Relaxed structures from a DFT study of the intrinsic stacking fault on (111) in a random fcc Au0.917Ni0.083 alloy

They can include metastable forms and reference structures, such as a clean host or a free molecule. Learned potentials proposed many of the starting structures, and made any amorphous part.

The alloy (Au66Ni6), relaxed in r2SCAN:
72
Lattice="8.6567 -4.998 0 0 9.9959 0 -1.4428 0.833 14.1927" pbc="T T T"
Au 5.644 1.689 1.07
Au 4.224 4.058 1.104
Au 7.182 -0.803 1.185
Au 0.033 1.673 1.155
Ni 2.867 1.66 1.189
Au 1.424 4.131 1.215
Au 7.201 4.172 1.182
Au 2.871 6.641 1.184
Au -0.02 6.68 1.185
Au 5.74 6.657 1.186
Au 1.501 -0.733 1.268
Au 4.255 -0.748 1.274
Au 7.24 -2.512 3.55
Au 1.506 2.37 3.485
Au 4.252 2.395 3.465
Au 7.154 2.487 3.539
Au 5.713 4.977 3.541
Au 4.308 -2.454 3.559
Ni 2.881 -0.014 3.552
Au 5.75 -0.012 3.563
Au 0.033 5.012 3.607
Au 2.848 4.996 3.615
Au 1.455 7.5 3.587
Au 0.018 9.948 3.569
Au 4.29 0.799 5.837
Au 5.806 -1.69 5.941
Au 1.478 0.806 5.857
Au 7.254 0.817 5.932
Au 5.71 3.33 5.928
Au 0.069 3.372 5.91
Ni 1.443 5.829 5.924
Au 4.281 5.804 5.943
Au 7.237 5.81 5.898
Au 0.013 8.242 5.934
Au 2.863 8.293 5.878
Au 2.878 3.393 5.956
Au 2.896 6.606 8.216
Au 1.448 -0.83 8.267
Au 4.334 -0.824 8.253
Au 7.253 -0.826 8.33
Au 0.017 1.661 8.266
Au 2.906 1.739 8.262
Au 5.726 1.718 8.252
Au 7.165 4.143 8.26
Au 1.475 4.198 8.282
Ni 4.32 4.171 8.276
Au 0.033 6.61 8.273
Au 5.75 6.61 8.268
Au 4.338 -2.485 10.624
Au 0.015 0.017 10.642
Au 2.881 0.021 10.619
Au 5.831 0.022 10.62
Au 7.27 2.448 10.622
Au 4.309 2.558 10.607
Ni 0.029 5.004 10.605
Au 2.879 4.979 10.6
Au 5.762 4.993 10.571
Au 1.436 7.445 10.61
Au 7.275 -2.424 10.66
Au 1.445 2.583 10.687
Au 7.28 0.809 12.949
Au 1.454 5.801 12.913
Au 7.218 -4.152 12.982
Au 5.767 -1.67 13.01
Au 2.878 -1.631 13.006
Au 4.335 0.878 12.957
Ni 2.897 3.341 12.982
Au 5.733 3.334 12.968
Au 0.129 3.367 13.044
Au 4.284 5.766 12.984
Au 0.012 8.388 13.026
Au 1.52 0.973 13.086

The alloy (Au66Ni6), relaxed in r2SCAN:
72
Lattice="8.6567 -4.998 0 0 9.9959 0 0 -1.666 14.1868" pbc="T T T"
Au 7.2 -4.21 1.149
Ni 4.331 0.829 1.14
Au 2.954 3.206 1.081
Au 5.705 3.189 1.097
Au 1.46 5.78 1.146
Au 2.938 -1.639 1.2
Au 5.71 -1.642 1.211
Au 1.486 0.813 1.192
Au 7.181 0.79 1.174
Au 0.015 3.295 1.172
Au 8.654 3.3 1.17
Au 4.315 5.841 1.218
Au 7.151 -2.491 3.538
Au 2.953 -0.031 3.511
Au 5.707 -0.009 3.517
Au 4.305 2.496 3.539
Au 5.758 5.049 3.536
Au 1.541 7.474 3.536
Ni 4.335 -2.518 3.553
Au 0.031 0.017 3.554
Au 8.628 0.022 3.558
Au 1.473 2.545 3.602
Au 7.21 2.528 3.553
Au 2.913 4.992 3.577
Au 7.246 -4.171 5.938
Au 2.931 -1.671 5.863
Au 5.738 -1.683 5.851
Au 1.503 0.902 5.925
Au 0.03 3.336 5.936
Ni 2.887 3.346 5.926
Au 5.716 3.327 5.926
Au 1.466 5.763 5.933
Au 4.308 5.809 5.88
Au 0.037 8.325 5.897
Au 4.316 0.931 5.97
Au 7.156 0.856 5.953
Au 4.333 4.11 8.214
Au 5.77 -3.318 8.264
Au 1.455 -0.831 8.257
Au 4.345 -0.75 8.27
Au 7.157 -0.769 8.269
Au 0.022 1.693 8.337
Au 2.902 1.708 8.294
Ni 5.757 1.677 8.282
Au 8.613 1.655 8.264
Au 1.473 4.124 8.271
Au 7.181 4.116 8.26
Au 2.892 6.672 8.281
Au 4.322 -2.479 10.641
Au 7.238 -2.473 10.646
Au 5.735 0.047 10.64
Au 0.019 0.057 10.626
Ni 1.447 2.502 10.61
Au 4.309 2.468 10.609
Au 7.185 2.484 10.562
Au 0.043 4.944 10.616
Au 2.865 4.924 10.621
Au 5.76 5.001 10.627
Au 1.45 7.512 10.643
Au 2.874 0.072 10.675
Au 1.458 0.871 12.936
Au 0.03 3.322 12.942
Au 2.897 3.251 12.934
Au 7.17 -4.152 13.007
Au 5.712 -1.569 13.048
Ni 4.332 0.817 12.988
Au 7.194 0.834 12.952
Au 5.718 3.252 12.985
Au 8.65 3.348 12.968
Au 4.314 5.822 12.984
Au 1.464 5.86 12.999
Au 2.948 -1.549 13.061

The alloy (Au66Ni6), relaxed in r2SCAN:
72
Lattice="8.6567 -4.998 0 0 9.9959 0 1.4428 0.833 14.1874" pbc="T T T"
Ni 4.33 0.83 1.142
Au 7.233 0.823 1.143
Au 2.951 3.215 1.067
Au 5.707 3.205 1.085
Au 8.658 -1.668 1.152
Au 5.703 -1.561 1.244
Au 1.432 0.833 1.153
Au 8.657 3.329 1.16
Au 1.49 5.826 1.151
Au 4.32 5.81 1.161
Au 7.162 5.821 1.162
Au 2.946 8.433 1.245
Au 2.957 1.536 3.427
Au 5.716 1.535 3.434
Au 8.644 -3.377 3.533
Ni 4.331 -0.845 3.509
Au 8.675 1.622 3.541
Au 1.477 4.102 3.494
Au 7.195 4.095 3.506
Au 7.176 -0.874 3.559
Au 4.341 4.153 3.562
Au 2.952 6.671 3.576
Au 5.723 6.668 3.572
Au 1.487 9.118 3.571
Au 4.342 0.804 5.835
Au 5.715 -1.716 5.88
Au 8.665 -1.659 5.923
Au 7.214 0.841 5.905
Au 1.461 0.86 5.89
Au 2.928 3.386 5.908
Au 1.51 5.834 5.918
Ni 4.322 5.816 5.925
Au 7.147 5.801 5.932
Au 2.936 8.291 5.893
Au 5.758 3.391 5.957
Au 8.617 3.364 5.96
Au 5.781 6.607 8.23
Au 8.624 -3.374 8.262
Au 4.338 -0.815 8.284
Au 7.211 -0.823 8.283
Au 2.897 1.675 8.262
Au 5.783 1.748 8.286
Au 8.611 1.739 8.289
Au 1.464 4.201 8.333
Au 4.344 4.208 8.283
Ni 7.199 4.174 8.294
Au 2.921 6.633 8.265
Au 1.41 9.16 8.267
Au 7.203 -2.484 10.646
Au 2.894 0.023 10.65
Au 1.454 2.566 10.627
Au 7.178 2.554 10.648
Ni 2.892 5.011 10.61
Au 5.747 4.971 10.606
Au 8.629 4.994 10.562
Au 4.314 7.439 10.627
Au 1.499 7.453 10.619
Au 5.766 0.025 10.66
Au 8.685 0.034 10.657
Au 4.313 2.579 10.676
Au 8.645 3.349 12.944
Au 2.894 3.384 12.926
Au 1.481 5.839 12.94
Au 4.339 5.763 12.928
Au 5.756 -1.647 13.019
Au 8.601 -1.634 13.031
Au 1.427 0.866 12.969
Ni 5.776 3.327 12.988
Au 7.165 5.762 12.975
Au 2.921 8.381 13.02
Au 4.388 0.967 13.069
Au 7.154 0.952 13.059

The alloy (Au66Ni6), relaxed in r2SCAN:
72
Lattice="8.6567 -4.998 0 0 9.9959 0 -1.4428 0.833 14.1953" pbc="T T T"
Au 1.432 0.838 1.146
Au 7.214 0.834 1.142
Au 2.94 3.223 1.081
Au 5.697 3.218 1.089
Au 2.941 -1.559 1.25
Au 5.699 -1.545 1.235
Ni 4.323 0.836 1.152
Au 0.003 3.34 1.166
Au 1.475 5.828 1.155
Au 4.311 5.814 1.161
Au 7.162 5.832 1.155
Au -0.013 8.34 1.162
Au 2.948 1.549 3.429
Au 5.691 1.565 3.441
Au 5.738 -3.285 3.513
Ni 4.323 -0.822 3.497
Au 7.185 -0.848 3.547
Au 0.004 1.645 3.52
Au 1.489 4.158 3.534
Au 7.146 4.153 3.51
Au -0.03 6.657 3.514
Au 4.296 4.153 3.556
Au 2.895 6.662 3.553
Au 1.466 9.129 3.551
Au 4.3 -2.45 5.816
Au 2.902 0.014 5.843
Au 5.736 0.017 5.843
Au 7.21 -2.509 5.916
Au 1.465 2.523 5.853
Au 7.173 2.49 5.864
Au 0.05 4.985 5.897
Ni 2.862 4.997 5.883
Au 1.453 7.42 5.918
Au -0.029 9.965 5.89
Au 4.254 2.62 5.956
Au 5.597 5.032 5.967
Au 1.573 4.154 8.224
Au 3.017 6.521 8.169
Au 5.811 -3.351 8.288
Au 4.366 -0.847 8.265
Au 7.3 -0.805 8.326
Au 0.047 1.64 8.273
Au 2.918 1.676 8.296
Au 5.745 1.716 8.266
Ni 4.338 4.14 8.268
Au 7.171 4.138 8.255
Au 0.047 6.606 8.331
Au 1.477 9.109 8.276
Au 4.322 -2.493 10.645
Au 7.243 -2.43 10.645
Au 4.301 2.545 10.644
Au 7.27 2.457 10.64
Ni 0.015 5.007 10.643
Au 2.859 4.968 10.611
Au 5.748 4.982 10.57
Au 1.446 7.433 10.645
Au 0.018 0.013 10.66
Au 2.889 0.009 10.667
Au 5.813 0.028 10.651
Au 1.438 2.577 10.681
Au 0.016 3.384 12.941
Au 1.453 5.763 12.944
Au 7.194 -4.133 12.974
Au 2.872 -1.648 13.03
Au 5.718 -1.63 13.033
Au 7.247 0.839 12.955
Ni 2.886 3.325 13.002
Au 5.75 3.349 12.956
Au 4.277 5.764 12.979
Au 0.032 8.383 13.037
Au 1.505 0.964 13.076
Au 4.269 0.951 13.059

The alloy (Au66Ni6), relaxed in r2SCAN:
72
Lattice="8.6567 -4.998 0 0 9.9959 0 0 -1.666 14.1905" pbc="T T T"
Au 2.944 3.223 1.092
Au 5.701 3.216 1.107
Au 7.172 -4.161 1.167
Au 2.951 -1.563 1.247
Au 5.707 -1.551 1.24
Au 1.443 0.834 1.154
Ni 4.326 0.829 1.168
Au 7.227 0.832 1.153
Au 0.012 3.337 1.167
Au 8.651 3.34 1.171
Au 1.48 5.828 1.163
Au 4.319 5.817 1.164
Au 2.96 1.548 3.439
Au 5.706 1.556 3.45
Au 5.751 -3.277 3.523
Au 7.208 -0.854 3.545
Ni 4.333 -0.843 3.518
Au 0.026 1.648 3.531
Au 8.631 1.658 3.534
Au 7.169 4.142 3.514
Au 1.504 4.159 3.544
Au 1.483 -0.871 3.551
Au 4.304 4.154 3.557
Au 2.915 6.667 3.555
Au 2.931 -0.01 5.838
Au 5.748 -0.038 5.817
Au 4.309 -2.526 5.858
Au 7.25 -2.522 5.918
Au 0.035 -0.01 5.884
Au 1.521 2.541 5.872
Au 7.161 2.498 5.909
Au 4.328 2.567 5.914
Au 0.061 4.972 5.891
Ni 2.894 5.003 5.854
Au 5.722 4.981 5.898
Au 1.466 7.428 5.895
Au 7.163 -4.253 8.244
Au 4.4 0.895 8.229
Au 7.204 0.851 8.236
Ni 5.773 3.325 8.231
Au 8.615 3.331 8.24
Au 1.482 5.817 8.207
Au 4.311 5.765 8.192
Au 5.778 -1.678 8.259
Au 2.895 -1.627 8.265
Au 1.479 0.873 8.292
Au 0.037 3.29 8.326
Au 2.927 3.347 8.253
Au 7.172 2.542 10.549
Au 4.314 -2.519 10.643
Au 0.03 0.098 10.626
Ni 1.435 2.523 10.633
Au 4.285 2.494 10.609
Au 2.815 4.943 10.643
Au 0.005 4.986 10.622
Au 5.733 4.967 10.579
Au 1.439 7.531 10.644
Au 7.233 -2.488 10.657
Au 5.721 0.013 10.694
Au 2.892 0.084 10.681
Au 1.454 0.881 12.946
Au 0.031 3.341 12.949
Au 7.152 -4.14 13.023
Ni 4.328 0.821 13.028
Au 7.191 0.86 12.967
Au 2.891 3.26 12.952
Au 5.718 3.267 12.987
Au 8.635 3.367 12.979
Au 4.315 5.84 13.013
Au 1.47 5.885 13.035
Au 5.709 -1.559 13.083
Au 2.946 -1.542 13.07

The alloy (Au66Ni6), relaxed in r2SCAN:
72
Lattice="8.6567 -4.998 0 0 9.9959 0 1.4428 0.833 14.1887" pbc="T T T"
Au 2.937 3.208 1.091
Au 5.696 3.217 1.109
Au 8.672 -1.664 1.173
Au 5.715 -1.554 1.241
Au 1.443 0.826 1.161
Ni 4.321 0.824 1.172
Au 7.222 0.831 1.156
Au 8.653 3.328 1.175
Au 1.476 5.826 1.18
Au 4.325 5.818 1.186
Au 7.178 5.842 1.169
Au 2.952 8.425 1.25
Au 2.955 1.545 3.443
Au 5.701 1.552 3.45
Au 8.683 -3.352 3.535
Ni 4.33 -0.843 3.515
Au 8.628 1.653 3.546
Au 7.163 4.135 3.512
Au 5.753 6.713 3.53
Au 7.206 -0.857 3.552
Au 1.5 4.155 3.554
Au 4.3 4.15 3.568
Au 2.909 6.658 3.573
Au 1.482 9.112 3.555
Au 2.93 -0.019 5.829
Au 5.743 -0.034 5.82
Au 7.25 -2.525 5.924
Au 8.709 -0.022 5.909
Au 1.514 2.542 5.877
Au 7.155 2.495 5.912
Au 4.325 2.562 5.922
Ni 2.892 4.995 5.882
Au 5.723 4.973 5.911
Au 8.672 4.971 5.869
Au 1.462 7.413 5.922
Au 4.312 7.469 5.854
Au 5.772 -1.649 8.237
Au 1.442 0.825 8.208
Au 4.353 0.915 8.239
Au 7.162 0.885 8.239
Ni 5.762 3.339 8.249
Au 8.586 3.317 8.249
Au 2.918 3.379 8.239
Au 1.475 5.783 8.248
Au 4.333 5.784 8.185
Au 2.893 8.342 8.247
Au 8.686 -1.653 8.312
Au 7.175 5.769 8.254
Au 8.664 -3.278 10.625
Au 4.321 -0.773 10.631
Au 7.268 -0.787 10.637
Au 8.711 1.593 10.599
Au 2.821 1.73 10.589
Au 5.765 1.736 10.629
Au 7.152 4.15 10.608
Ni 1.461 4.17 10.588
Au 4.333 4.156 10.579
Au 2.889 6.599 10.604
Au 5.765 6.722 10.61
Au 1.427 9.155 10.6
Au 2.878 3.381 12.899
Au 1.439 5.823 12.946
Au 5.779 -1.627 13.021
Au 8.656 -1.618 12.977
Au 1.447 0.834 12.993
Ni 5.761 3.344 13
Au 8.614 3.343 12.951
Au 4.377 5.777 12.993
Au 7.186 5.782 12.991
Au 2.92 8.346 13.011
Au 4.373 0.981 13.058
Au 7.125 0.97 13.073

The alloy (Au66Ni6), relaxed in r2SCAN:
72
Lattice="8.6569 -4.9981 0 0 9.9962 0 -1.4428 0.833 14.1857" pbc="T T T"
Au 1.446 4.245 1.144
Au 2.874 6.632 1.142
Au 5.805 -3.339 1.18
Au 4.383 -0.819 1.241
Au 7.235 -0.747 1.207
Au 2.887 1.646 1.212
Au 5.822 1.637 1.225
Au 0.018 1.685 1.186
Au 7.272 4.103 1.176
Au 4.314 4.158 1.162
Ni 0.02 6.675 1.186
Au 1.452 9.113 1.191
Au 4.357 -2.481 3.549
Au 7.252 2.446 3.5
Au -0.032 5.027 3.51
Au 5.795 4.967 3.54
Au 1.448 7.475 3.497
Au 7.18 -2.412 3.561
Au 0.036 0.021 3.562
Au 3.007 0 3.63
Ni 5.765 0.004 3.591
Au 4.407 2.38 3.62
Au 1.44 2.52 3.565
Au 2.919 4.959 3.561
Au 7.111 0.814 5.843
Au 7.214 -4.153 5.89
Au 2.889 -1.634 5.933
Au 5.725 -1.544 5.89
Au 1.5 0.83 5.929
Ni 4.342 0.822 5.892
Au 2.915 3.266 5.932
Au 5.753 3.299 5.921
Au 1.438 5.821 5.885
Au 4.336 5.84 5.917
Au 0.003 8.319 5.917
Au -0.054 3.374 5.961
Au 5.783 -3.235 8.242
Au 4.337 -0.799 8.247
Ni 7.187 -0.822 8.248
Au 5.767 1.596 8.188
Au -0.069 6.587 8.242
Au 2.91 1.613 8.269
Au -0.034 1.707 8.253
Au 1.376 4.147 8.286
Au 4.309 4.174 8.303
Au 7.203 4.176 8.27
Au 2.853 6.648 8.275
Au 1.458 -0.841 8.351
Au 4.271 -2.417 10.611
Au 7.219 -2.447 10.564
Au 0.043 -0.011 10.64
Ni 2.886 -0.016 10.608
Au 5.752 -0.003 10.558
Au 1.486 2.415 10.621
Au 4.302 2.446 10.618
Au 7.176 2.52 10.615
Au -0.025 5.008 10.623
Au 5.743 5.034 10.632
Au 2.823 5.012 10.682
Au 1.421 7.494 10.682
Au 4.289 0.787 12.92
Au 7.226 -4.14 12.968
Au 5.795 -1.654 12.983
Au 1.468 0.803 12.967
Au 7.25 0.854 13.018
Au 5.777 3.302 13.042
Au 0.061 3.406 12.979
Au 2.872 3.38 13.012
Ni 1.442 5.841 12.983
Au 4.264 5.854 12.992
Au 2.842 8.311 12.966
Au -0.025 8.255 13.057

The alloy (Au66Ni6), relaxed in r2SCAN:
72
Lattice="8.6569 -4.9981 0 0 9.9962 0 0 -1.666 14.1925" pbc="T T T"
Au 1.473 0.836 1.14
Au 7.269 0.838 1.143
Au 2.78 3.452 1.086
Au 4.173 5.843 1.064
Au 7.199 -4.144 1.196
Au 2.885 -1.686 1.199
Au 5.778 -1.689 1.217
Au 8.617 -1.67 1.229
Au 4.359 0.842 1.164
Au 5.754 3.356 1.173
Ni 1.43 5.832 1.15
Au 0.034 8.283 1.168
Au 4.308 2.491 3.531
Au 7.195 2.499 3.548
Au 0.037 4.998 3.493
Au 2.885 5.028 3.48
Au 5.785 5.048 3.527
Au 1.463 7.478 3.515
Au 8.621 -4.935 3.551
Au 4.472 -2.486 3.631
Ni 7.216 -2.493 3.592
Au 5.866 -0.104 3.615
Au 2.888 0 3.561
Au 1.384 2.494 3.554
Au 7.168 -4.042 5.891
Au 2.932 -1.668 5.925
Ni 5.786 -1.667 5.902
Au 8.546 -1.672 5.856
Au 4.35 0.778 5.926
Au 7.187 0.806 5.936
Au 2.878 3.333 5.893
Au 5.769 3.348 5.915
Au 1.446 5.823 5.929
Au 4.334 5.872 5.939
Au 0.001 8.337 5.889
Au 1.383 0.87 5.974
Au 7.222 -0.9 8.209
Au 7.232 4.259 8.239
Au 5.792 -3.296 8.256
Ni 8.638 -3.326 8.258
Au 4.365 -0.887 8.257
Au 1.413 -0.802 8.258
Au 2.821 1.644 8.289
Au 5.754 1.676 8.306
Au 8.656 1.669 8.282
Au 1.381 4.087 8.257
Au 4.301 4.15 8.278
Au 2.911 6.658 8.361
Ni 4.351 -2.517 10.618
Au 7.216 -2.505 10.577
Au 2.944 -0.101 10.606
Au 5.753 -0.063 10.617
Au 0.013 0.04 10.567
Au 8.645 0.006 10.647
Au 1.432 2.499 10.631
Au 7.201 2.532 10.627
Au 5.735 5.072 10.604
Au 4.276 2.506 10.685
Au 2.888 4.986 10.691
Au 1.497 7.467 10.66
Au 5.787 -1.691 12.934
Au 1.486 0.841 12.942
Au 4.344 5.847 12.941
Au 7.253 -4.164 12.985
Au 2.939 -1.702 12.95
Au 7.208 0.831 12.977
Au 4.303 0.891 13.004
Ni 2.872 3.333 12.99
Au 5.716 3.362 12.988
Au 0.016 8.31 12.982
Au 0.129 3.31 13.064
Au 1.507 5.705 13.083

The alloy (Au66Ni6), relaxed in r2SCAN:
72
Lattice="8.6569 -4.9981 0 0 9.9962 0 1.4428 0.833 14.189" pbc="T T T"
Au 1.436 0.844 1.146
Au 4.328 0.859 1.141
Au 2.816 3.449 1.085
Ni 1.448 5.813 1.142
Au 4.206 5.84 1.072
Au 7.196 5.792 1.14
Au 5.788 -1.658 1.179
Au 8.63 -1.632 1.218
Au 7.26 0.789 1.211
Au 8.7 3.23 1.188
Au 5.77 3.309 1.186
Au 2.874 8.326 1.165
Au 8.603 -3.256 3.539
Au 4.348 -0.846 3.515
Au 2.896 1.686 3.51
Au 4.345 4.147 3.523
Au 1.422 4.179 3.474
Au 7.214 4.152 3.526
Au 2.828 6.637 3.462
Au 5.772 6.706 3.504
Au 1.422 9.174 3.545
Ni 7.209 -0.835 3.555
Au 5.849 1.534 3.61
Au 8.624 1.54 3.572
Au 5.845 -1.537 5.838
Au 8.617 -1.531 5.869
Au 1.419 0.829 5.891
Au 4.345 0.849 5.937
Ni 7.213 0.833 5.89
Au 5.782 3.278 5.924
Au 8.611 3.256 5.907
Au 2.825 3.366 5.95
Au 1.425 5.822 5.949
Au 7.214 5.841 5.914
Au 4.348 5.856 5.879
Au 2.91 8.329 5.927
Au 8.682 -3.228 8.247
Au 7.245 -0.785 8.242
Au 8.669 1.617 8.232
Au 5.81 1.623 8.267
Au 2.854 1.711 8.264
Ni 1.439 4.181 8.286
Au 4.263 4.161 8.288
Au 7.201 4.187 8.302
Au 2.854 6.617 8.297
Au 5.759 6.674 8.258
Au 1.441 9.173 8.282
Au 4.371 -0.83 8.351
Au 7.181 -2.417 10.598
Ni 5.801 -0.007 10.618
Au 8.658 -0.003 10.583
Au 4.384 2.411 10.609
Au 7.196 2.445 10.625
Au 1.457 2.541 10.578
Au 8.642 5.029 10.636
Au 2.941 -0.024 10.655
Au 2.879 5.003 10.651
Au 5.721 5.015 10.679
Au 1.43 7.512 10.664
Au 4.335 7.495 10.688
Au 5.785 -1.653 12.935
Au 4.378 0.799 12.941
Au 7.232 0.813 12.941
Au 8.697 -1.67 12.987
Au 1.464 0.797 12.984
Au 2.923 3.342 12.959
Au 8.65 3.316 13.007
Au 5.744 3.394 13
Ni 4.315 5.839 13.004
Au 7.149 5.854 12.981
Au 1.556 5.816 13.073
Au 2.947 8.2 13.084

The alloy (Au66Ni6), relaxed in r2SCAN:
72
Lattice="8.6569 -4.9981 0 0 9.9962 0 -1.4428 0.833 14.1908" pbc="T T T"
Au 2.804 3.465 1.099
Ni 1.451 5.83 1.15
Au 4.207 5.848 1.068
Au 7.198 5.81 1.137
Au 2.892 -1.649 1.192
Au 5.79 -1.642 1.207
Au 7.257 0.805 1.198
Au 1.433 0.863 1.15
Au 4.326 0.864 1.157
Au 5.768 3.32 1.187
Au -0.03 3.383 1.23
Au 0.05 8.266 1.163
Au 5.768 -3.316 3.491
Au 1.455 -0.794 3.539
Au -0.071 1.748 3.548
Au 2.875 1.702 3.489
Au 1.372 4.201 3.502
Au 4.326 4.154 3.507
Au 7.224 4.158 3.508
Au 0.014 6.61 3.479
Au 2.852 6.647 3.451
Au 4.435 -0.82 3.585
Ni 7.19 -0.823 3.568
Au 5.834 1.556 3.583
Au 7.092 -2.335 5.881
Au -0.004 0.042 5.9
Au 2.94 0.007 5.895
Ni 5.752 0.001 5.877
Au 4.354 2.444 5.887
Au 1.435 2.512 5.888
Au 7.191 2.52 5.881
Au -0.196 5.011 5.881
Au 2.834 4.985 5.873
Au 5.753 5.025 5.889
Au 1.406 7.498 5.892
Au 4.282 7.511 5.871
Au 4.443 -0.838 8.215
Ni 7.208 -0.847 8.222
Au 5.866 1.533 8.179
Au -0.045 1.716 8.233
Au 5.795 -3.312 8.267
Au 2.908 1.598 8.32
Au 1.357 4.142 8.265
Au 4.328 4.108 8.278
Au 7.241 4.15 8.285
Au 0.009 6.611 8.291
Au 2.898 6.617 8.271
Au 1.526 -0.843 8.352
Au 7.231 -2.458 10.576
Au 4.297 -2.415 10.609
Au 5.774 -0.003 10.591
Au 1.491 2.418 10.623
Au 4.318 2.435 10.635
Au 5.757 5.014 10.642
Au 0.069 -0.028 10.653
Ni 2.911 -0.013 10.655
Au 7.206 2.504 10.662
Au -0.002 5 10.652
Au 2.844 5.002 10.678
Au 1.459 7.49 10.704
Au 5.814 -1.658 12.995
Au 2.908 -1.643 12.953
Au 1.489 0.805 12.957
Au 4.345 0.82 12.955
Au 5.767 3.322 13.005
Au 0.037 3.352 12.965
Au 2.855 3.403 13.015
Ni 1.432 5.84 13.007
Au 7.238 5.806 12.976
Au 4.266 5.858 12.985
Au -1.321 5.828 13.077
Au 0.074 8.209 13.091

The alloy (Au66Ni6), relaxed in r2SCAN:
72
Lattice="8.6569 -4.9981 0 0 9.9962 0 0 -1.666 14.1876" pbc="T T T"
Au 2.813 3.46 1.103
Ni 1.463 5.833 1.149
Au 4.216 5.844 1.076
Au 7.201 -4.195 1.156
Au 2.894 -1.654 1.192
Au 5.791 -1.646 1.218
Au 8.63 -1.616 1.238
Au 7.257 0.8 1.199
Au 1.441 0.864 1.158
Au 4.325 0.862 1.169
Au 5.778 3.312 1.187
Au 0.056 8.258 1.162
Au 5.778 -3.315 3.506
Au 8.606 -3.254 3.549
Au 1.464 -0.796 3.537
Au 2.872 1.706 3.513
Au 7.228 4.141 3.524
Au 1.396 4.198 3.495
Au 4.34 4.153 3.507
Au 0.024 6.611 3.471
Au 2.871 6.653 3.46
Au 4.439 -0.819 3.595
Ni 7.189 -0.831 3.569
Au 5.842 1.556 3.588
Ni 5.782 -0.006 5.844
Au 8.544 -0.017 5.819
Au 8.655 -4.988 5.873
Au 4.331 -2.457 5.895
Au 7.156 -2.375 5.866
Au 2.937 0.011 5.888
Au 1.387 2.54 5.941
Au 4.35 2.461 5.872
Au 7.187 2.464 5.903
Au 2.888 5.003 5.862
Au 5.768 5.021 5.894
Au 1.437 7.488 5.872
Au 7.27 -4.079 8.217
Ni 8.639 -1.674 8.227
Au 7.195 0.735 8.186
Au 4.365 0.829 8.196
Au 1.369 5.733 8.208
Au 2.889 -1.697 8.301
Au 5.78 -1.662 8.251
Au 1.429 0.88 8.263
Au 2.83 3.336 8.259
Au 8.652 3.311 8.257
Au 5.76 3.365 8.277
Au 4.306 5.873 8.314
Ni 4.345 -2.511 10.644
Au 7.205 -2.477 10.592
Au 2.912 -0.071 10.609
Au 5.709 -0.051 10.632
Au 0.014 -0.035 10.635
Au 8.636 -0.035 10.575
Au 1.426 2.53 10.637
Au 7.194 2.473 10.626
Au 5.778 5.082 10.618
Au 1.508 7.429 10.644
Au 4.273 2.518 10.676
Au 2.918 5.005 10.686
Au 7.255 -4.158 13.016
Au 2.929 -1.694 12.953
Au 5.781 -1.683 12.962
Au 7.224 0.804 12.988
Au 1.482 0.862 12.972
Au 4.301 0.897 13.014
Ni 2.873 3.341 13.022
Au 5.714 3.347 12.99
Au 4.349 5.846 12.958
Au 0.024 8.286 13.001
Au 0.122 3.327 13.076
Au 1.516 5.702 13.073

The alloy (Au66Ni6), relaxed in r2SCAN:
72
Lattice="8.6569 -4.9981 0 0 9.9962 0 1.4428 0.833 14.1867" pbc="T T T"
Au 2.807 3.457 1.1
Au 4.212 5.846 1.075
Au 5.778 -1.649 1.225
Au 8.618 -1.62 1.236
Au 7.257 0.8 1.224
Au 1.429 0.863 1.168
Au 4.306 0.862 1.184
Au 5.769 3.307 1.19
Au 8.714 3.261 1.165
Ni 1.466 5.842 1.156
Au 7.184 5.805 1.157
Au 2.887 8.34 1.191
Au 8.601 -3.256 3.55
Au 8.687 1.617 3.478
Au 2.87 1.703 3.527
Au 4.339 4.143 3.508
Au 7.227 4.141 3.523
Au 1.393 4.197 3.487
Au 2.876 6.656 3.467
Au 5.774 6.679 3.512
Au 1.467 9.197 3.547
Au 4.436 -0.824 3.608
Ni 7.189 -0.828 3.581
Au 5.837 1.552 3.602
Au 8.551 -0.022 5.821
Au 2.881 4.992 5.846
Au 7.158 -2.379 5.87
Au 2.942 0.007 5.908
Ni 5.78 -0.011 5.867
Au 4.358 2.44 5.896
Au 1.386 2.538 5.935
Au 7.199 2.462 5.9
Au 5.774 5.009 5.885
Au 8.655 5.008 5.876
Au 1.446 7.487 5.889
Au 4.332 7.536 5.912
Ni 8.637 -1.663 8.212
Au 5.785 -1.643 8.241
Au 4.369 0.78 8.241
Au 7.224 0.756 8.174
Au 1.415 0.878 8.239
Au 2.842 3.315 8.242
Au 1.39 5.756 8.209
Au 4.306 5.813 8.244
Au 7.233 5.924 8.221
Au 5.773 3.336 8.268
Au 8.667 3.332 8.253
Au 2.903 8.323 8.324
Au 7.188 -0.849 10.546
Au 8.653 -3.301 10.562
Ni 4.351 -0.834 10.58
Au 2.944 1.604 10.598
Au 5.777 1.602 10.606
Au 8.682 1.663 10.625
Au 1.399 4.145 10.554
Au 7.244 4.173 10.601
Au 5.701 6.701 10.635
Au 4.326 4.193 10.657
Au 2.924 6.676 10.68
Au 1.549 9.163 10.651
Au 5.76 -1.658 12.918
Au 4.323 0.777 12.939
Au 8.66 -1.646 12.99
Au 1.415 0.825 12.996
Au 7.249 0.848 13.015
Au 2.893 3.345 12.965
Au 8.669 3.325 12.998
Au 5.732 3.374 12.996
Ni 4.324 5.828 13.015
Au 7.127 5.836 12.973
Au 2.982 8.232 13.036
Au 1.592 5.831 13.091
